Relaxed crystal structures

Tb6PdSe5 (C2/m), relaxed in r2SCAN:
{"group": "C2/m", "cell": {"a": 7.1, "b": 12.292, "c": 7.075, "beta": 109.73}, "sites": [["Tb", "4i", 0.2428, 0, 0.7532], ["Tb", "8j", 0.2415, 0.1627, 0.2414], ["Pd", "2a", 0, 0, 0], ["Se", "2d", 0, 0.5, 0.5], ["Se", "4g", 0, 0.3348, 0], ["Se", "4h", 0, 0.1728, 0.5]]}

LiTb2Pd5 (I4/mmm), relaxed in r2SCAN:
{"group": "I4/mmm", "cell": {"a": 5.895, "c": 7.888}, "sites": [["Li", "2a", 0, 0, 0], ["Tb", "4c", 0, 0.5, 0], ["Pd", "2b", 0, 0, 0.5], ["Pd", "8f", 0.25, 0.25, 0.25]]}

Dy (P63/mmc), no spin, relaxed in r2SCAN:
{"group": "P6_3/mmc", "cell": {"a": 3.634, "c": 5.59}, "sites": [["Dy", "2c", "1/3", "2/3", 0.25]]}

Tb2PdGe2 (C2/m), relaxed in r2SCAN:
{"group": "C2/m", "cell": {"a": 10.596, "b": 4.321, "c": 10.317, "beta": 117.69}, "sites": [["Tb", "4i", 0.0095, 0, 0.3286], ["Tb", "4i", 0.1858, 0, 0.1068], ["Pd", "4i", 0.2748, 0, 0.6484], ["Ge", "4i", 0.3626, 0, 0.4332], ["Ge", "4i", 0.4778, 0, 0.1156]]}

Tb2PdAg (Fm-3m), relaxed in r2SCAN:
{"group": "Fm-3m", "cell": {"a": 7.116}, "sites": [["Tb", "8c", 0.25, 0.25, 0.25], ["Pd", "4a", 0, 0, 0], ["Ag", "4b", 0.5, 0.5, 0.5]]}

TbDy2Pd (Pnma), relaxed in PBEsol:
{"group": "Pnma", "cell": {"a": 6.907, "b": 9.521, "c": 6.355}, "sites": [["Tb", "4c", 0.0214, 0.25, 0.1306], ["Dy", "8d", 0.1811, 0.0587, 0.6747], ["Pd", "4c", 0.3899, 0.25, 0.9384]]}
